Relaxed structures: P42/mnm MgF2(100) on Pmn21 Te2SO7(010)

6 cells of MgF2(100) on 2 of Te2SO7(010), with [010] along [100]; the film is strained by +1.3% and −3.8% in the plane and +1.9% along its normal. The learned potential PET-MAD placed the film on the substrate, for up to three pairs of terminations. DFT then relaxed up to 6 Å on each side of the interface, with the rest of the substrate held and the rest of the film rigid, and the same atoms of each slab alone.

The interface (96 F, 48 Mg, 84 O, 12 S and 24 Te atoms), relaxed in r2SCAN+rVV10:
264
Lattice="0 8.8242 0 -9.1958 0 0 0 0 56" pbc="T T F"
O -8.877 4.415 6.955
O -4.279 4.415 6.955
S -4.868 4.416 8.243
S -0.27 4.416 8.243
O -5.733 3.195 8.458
O -1.135 3.195 8.458
O -5.73 5.638 8.46
O -1.132 5.638 8.46
O -8.465 4.413 9.373
O -3.867 4.413 9.373
Te -6.893 2.673 10.226
Te -2.295 2.673 10.226
Te -6.9 6.148 10.234
Te -2.302 6.148 10.234
O -5.221 1.97 10.841
O -0.623 1.97 10.841
O -5.231 6.855 10.848
O -0.633 6.855 10.848
O -6.379 4.411 10.896
O -1.781 4.411 10.896
O -7.51 2.403 12.149
O -2.912 2.403 12.149
O -7.518 6.41 12.156
O -2.92 6.41 12.156
O -8.683 8.822 12.186
O -4.085 8.822 12.186
Te -4.602 1.777 12.756
Te -0.004 1.777 12.756
Te -4.606 7.047 12.761
Te -0.009 7.047 12.761
O -9.06 4.412 13.753
O -4.462 4.412 13.753
O -6.175 0 13.882
O -1.577 0 13.882
O -8.094 1.22 14.673
O -3.496 1.22 14.673
O -8.094 7.604 14.673
O -3.496 7.604 14.673
S -7.258 0 14.878
S -2.66 0 14.878
S -4.959 4.412 15.124
S -0.361 4.412 15.124
O -5.795 3.192 15.329
O -1.197 3.192 15.329
O -5.795 5.632 15.329
O -1.197 5.632 15.329
O -8.473 4.412 16.119
O -3.876 4.412 16.119
O -6.761 0 16.249
O -2.163 0 16.249
Te -6.914 2.643 17.227
Te -2.316 2.643 17.227
Te -6.914 6.181 17.227
Te -2.316 6.181 17.227
O -5.194 2.091 17.812
O -0.596 2.091 17.812
O -6.479 4.412 17.836
O -1.881 4.412 17.836
O -5.194 6.733 17.812
O -0.596 6.733 17.812
O -8.778 0 19.097
O -4.18 0 19.097
O -7.493 2.321 19.121
O -2.895 2.321 19.121
O -7.493 6.503 19.121
O -2.895 6.503 19.121
Te -4.615 1.769 19.706
Te -0.017 1.769 19.706
Te -4.615 7.055 19.706
Te -0.017 7.055 19.706
O -9.06 4.412 20.684
O -4.462 4.412 20.684
O -6.175 0 20.813
O -1.577 0 20.813
O -8.094 1.22 21.604
O -3.496 1.22 21.604
O -8.094 7.604 21.604
O -3.496 7.604 21.604
S -7.258 0 21.809
S -2.66 0 21.809
S -4.959 4.412 22.055
S -0.361 4.412 22.055
O -5.795 3.192 22.259
O -1.197 3.192 22.259
O -5.795 5.632 22.259
O -1.197 5.632 22.259
O -8.473 4.412 23.05
O -3.876 4.412 23.05
O -6.769 8.819 23.186
O -2.165 8.819 23.185
Te -6.914 2.635 24.159
Te -2.306 2.645 24.185
Te -6.913 6.181 24.164
Te -2.306 6.192 24.166
O -5.221 2.016 24.74
O -0.617 2.059 24.825
O -6.426 4.408 24.751
O -1.82 4.421 24.751
O -5.228 6.806 24.761
O -0.607 6.783 24.782
O -4.086 0.008 25.999
O -8.806 8.821 26.047
O -7.518 2.398 26.082
O -2.943 2.447 26.073
O -7.542 6.399 26.078
O -2.914 6.427 26.061
Te -4.62 1.743 26.659
Te -9.183 1.752 26.727
Te -4.599 7.096 26.669
Te -0.014 7.063 26.694
O -6.169 8.796 27.431
O -1.48 0.041 27.908
O -3.502 1.252 28.397
O -7.997 7.588 28.443
O -3.482 7.634 28.407
O -7.969 1.179 28.46
S -7.116 8.789 28.608
S -2.698 0.043 28.758
O -6.412 8.77 29.853
O -2.45 0.061 30.167
F -4.431 2.683 30.55
F -1.311 2.718 30.503
F -7.469 2.737 30.569
F -1.297 6.506 30.776
F -4.421 6.555 30.776
F -7.502 6.421 30.895
Mg -9.002 3.138 31.649
Mg -2.869 3.083 31.607
Mg -5.964 7.384 31.591
Mg -2.86 7.377 31.604
Mg -5.94 3.129 31.657
Mg -9.009 7.272 31.717
F -7.519 8.423 32.435
F -4.426 8.441 32.419
F -1.293 8.364 32.508
F -7.472 4.02 32.625
F -4.392 4.033 32.572
F -1.355 4.03 32.569
F -9.018 1.776 33.045
F -5.945 1.769 33.049
F -2.864 1.752 33.03
F -5.946 6.238 33.198
F -2.867 6.222 33.184
F -9.01 6.185 33.269
Mg -4.41 0.847 33.956
Mg -1.341 0.845 33.972
Mg -7.479 0.857 33.96
Mg -4.408 5.308 34.034
Mg -7.46 5.281 34.081
Mg -1.359 5.269 34.072
F -9.011 4.36 34.943
F -5.923 4.376 34.933
F -2.89 4.373 34.93
F -8.999 8.778 34.88
F -5.948 8.768 34.86
F -2.88 8.77 34.867
F -7.472 2.163 35.446
F -4.409 2.153 35.447
F -1.348 2.158 35.449
F -7.472 6.57 35.524
F -4.408 6.579 35.505
F -1.349 6.571 35.515
Mg -9.008 3.068 36.374
Mg -5.942 3.068 36.374
Mg -2.877 3.068 36.374
Mg -9.008 7.481 36.374
Mg -5.942 7.481 36.374
Mg -2.877 7.481 36.374
F -7.475 3.958 37.271
F -4.41 3.958 37.271
F -1.345 3.958 37.271
F -7.475 8.37 37.271
F -4.41 8.37 37.271
F -1.345 8.37 37.271
F -9.008 1.75 37.813
F -5.942 1.75 37.813
F -2.877 1.75 37.813
F -9.008 6.162 37.813
F -5.942 6.162 37.813
F -2.877 6.162 37.813
Mg -7.475 0.862 38.712
Mg -4.41 0.862 38.712
Mg -1.344 0.862 38.712
Mg -7.475 5.274 38.712
Mg -4.41 5.274 38.712
Mg -1.344 5.274 38.712
F -9.008 4.385 39.609
F -5.942 4.385 39.609
F -2.877 4.385 39.609
F -9.008 8.797 39.609
F -5.942 8.797 39.609
F -2.877 8.797 39.609
F -7.475 2.18 40.151
F -4.41 2.18 40.151
F -1.344 2.18 40.151
F -7.475 6.592 40.151
F -4.41 6.592 40.151
F -1.344 6.592 40.151
Mg -9.008 3.068 41.049
Mg -5.942 3.068 41.049
Mg -2.877 3.068 41.049
Mg -9.008 7.481 41.049
Mg -5.942 7.481 41.049
Mg -2.877 7.481 41.049
F -7.475 3.958 41.946
F -4.41 3.958 41.946
F -1.345 3.958 41.946
F -7.475 8.37 41.946
F -4.41 8.37 41.946
F -1.345 8.37 41.946
F -9.008 1.75 42.488
F -5.942 1.75 42.488
F -2.877 1.75 42.488
F -9.008 6.162 42.488
F -5.942 6.162 42.488
F -2.877 6.162 42.488
Mg -7.475 0.862 43.386
Mg -4.41 0.862 43.386
Mg -1.344 0.862 43.386
Mg -7.475 5.274 43.386
Mg -4.41 5.274 43.386
Mg -1.344 5.274 43.386
F -9.007 4.354 44.264
F -5.942 4.354 44.264
F -2.877 4.354 44.264
F -9.007 8.766 44.264
F -5.942 8.766 44.264
F -2.877 8.766 44.264
F -7.475 2.142 44.873
F -4.409 2.142 44.873
F -1.344 2.142 44.873
F -7.475 6.554 44.873
F -4.409 6.554 44.873
F -1.344 6.554 44.873
Mg -9.008 3.072 45.74
Mg -5.943 3.072 45.74
Mg -2.877 3.072 45.74
Mg -9.008 7.484 45.74
Mg -5.943 7.484 45.74
Mg -2.877 7.484 45.74
F -7.475 4.031 46.588
F -4.41 4.031 46.588
F -1.345 4.031 46.588
F -7.475 8.443 46.588
F -4.41 8.443 46.588
F -1.345 8.443 46.588
F -9.008 1.875 47.294
F -5.942 1.875 47.294
F -2.877 1.875 47.294
F -9.008 6.287 47.294
F -5.942 6.287 47.294
F -2.877 6.287 47.294
Mg -7.475 0.805 48.121
Mg -4.41 0.805 48.121
Mg -1.345 0.805 48.121
Mg -7.475 5.217 48.121
Mg -4.41 5.217 48.121
Mg -1.345 5.217 48.121
F -9.008 0.171 49.074
F -5.943 0.171 49.074
F -2.878 0.171 49.074
F -9.008 4.583 49.074
F -5.943 4.583 49.074
F -2.878 4.583 49.074

The strained slab of P42/mnm MgF2(100) alone (96 F and 48 Mg atoms), relaxed in r2SCAN+rVV10:
144
Lattice="0 8.8242 0 -9.1958 0 0 0 0 32" pbc="T T F"
F -7.478 2.378 6.824
F -4.412 2.378 6.824
F -1.347 2.378 6.824
F -7.478 6.789 6.824
F -4.412 6.789 6.824
F -1.347 6.79 6.824
Mg -9.01 3.028 7.756
Mg -5.945 3.028 7.756
Mg -2.88 3.027 7.756
Mg -9.01 7.439 7.756
Mg -5.945 7.439 7.756
Mg -2.88 7.439 7.756
F -7.478 4.098 8.585
F -4.412 4.098 8.585
F -1.347 4.098 8.585
F -7.478 8.511 8.585
F -4.412 8.511 8.585
F -1.347 8.511 8.585
F -9.01 1.842 9.289
F -5.945 1.842 9.289
F -2.88 1.842 9.289
F -9.01 6.254 9.289
F -5.945 6.254 9.289
F -2.88 6.254 9.289
Mg -7.478 0.885 10.132
Mg -4.412 0.885 10.132
Mg -1.347 0.885 10.132
Mg -7.478 5.297 10.132
Mg -4.412 5.297 10.132
Mg -1.347 5.297 10.132
F -9.01 4.367 11.005
F -5.945 4.367 11.005
F -2.88 4.367 11.005
F -9.01 8.78 11.005
F -5.945 8.78 11.005
F -2.88 8.78 11.005
F -7.477 2.162 11.617
F -4.412 2.162 11.617
F -1.347 2.162 11.617
F -7.478 6.574 11.617
F -4.412 6.574 11.617
F -1.347 6.574 11.617
Mg -9.01 3.084 12.493
Mg -5.945 3.084 12.493
Mg -2.88 3.084 12.493
Mg -9.01 7.497 12.493
Mg -5.945 7.497 12.493
Mg -2.88 7.497 12.493
F -7.478 3.974 13.391
F -4.412 3.974 13.391
F -1.347 3.974 13.391
F -7.478 8.386 13.391
F -4.412 8.386 13.391
F -1.347 8.386 13.391
F -9.01 1.766 13.932
F -5.945 1.766 13.932
F -2.88 1.766 13.932
F -9.01 6.178 13.932
F -5.945 6.178 13.932
F -2.88 6.178 13.932
Mg -7.477 0.878 14.831
Mg -4.412 0.878 14.831
Mg -1.347 0.878 14.831
Mg -7.477 5.29 14.831
Mg -4.412 5.29 14.831
Mg -1.347 5.29 14.831
F -9.01 4.401 15.729
F -5.945 4.401 15.729
F -2.88 4.401 15.729
F -9.01 8.813 15.729
F -5.945 8.813 15.729
F -2.88 8.813 15.729
F -7.477 2.196 16.27
F -4.412 2.196 16.27
F -1.347 2.196 16.27
F -7.477 6.608 16.27
F -4.412 6.608 16.27
F -1.347 6.608 16.27
Mg -9.01 3.084 17.168
Mg -5.945 3.084 17.168
Mg -2.88 3.084 17.168
Mg -9.01 7.497 17.168
Mg -5.945 7.497 17.168
Mg -2.88 7.497 17.168
F -7.478 3.974 18.065
F -4.412 3.974 18.065
F -1.347 3.974 18.065
F -7.478 8.386 18.065
F -4.412 8.386 18.065
F -1.347 8.386 18.065
F -9.01 1.766 18.607
F -5.945 1.766 18.607
F -2.88 1.766 18.607
F -9.01 6.178 18.607
F -5.945 6.178 18.607
F -2.88 6.178 18.607
Mg -7.477 0.878 19.506
Mg -4.412 0.878 19.506
Mg -1.347 0.878 19.506
Mg -7.477 5.29 19.506
Mg -4.412 5.29 19.506
Mg -1.347 5.29 19.506
F -9.01 4.369 20.384
F -5.945 4.369 20.384
F -2.879 4.369 20.384
F -9.01 8.781 20.384
F -5.945 8.781 20.384
F -2.879 8.781 20.384
F -7.477 2.158 20.992
F -4.412 2.158 20.992
F -1.347 2.158 20.992
F -7.477 6.57 20.992
F -4.412 6.57 20.992
F -1.347 6.57 20.992
Mg -9.011 3.087 21.859
Mg -5.945 3.087 21.859
Mg -2.88 3.087 21.859
Mg -9.011 7.5 21.859
Mg -5.945 7.5 21.859
Mg -2.88 7.5 21.859
F -7.478 4.047 22.708
F -4.412 4.047 22.708
F -1.347 4.047 22.708
F -7.478 8.459 22.708
F -4.412 8.459 22.708
F -1.347 8.459 22.708
F -9.01 1.891 23.413
F -5.945 1.891 23.413
F -2.88 1.891 23.413
F -9.01 6.303 23.413
F -5.945 6.303 23.413
F -2.88 6.303 23.413
Mg -7.478 0.821 24.241
Mg -4.413 0.821 24.241
Mg -1.347 0.821 24.241
Mg -7.478 5.233 24.241
Mg -4.413 5.233 24.241
Mg -1.347 5.233 24.241
F -9.011 0.187 25.193
F -5.945 0.187 25.193
F -2.88 0.187 25.193
F -9.011 4.599 25.193
F -5.945 4.599 25.193
F -2.88 4.599 25.193
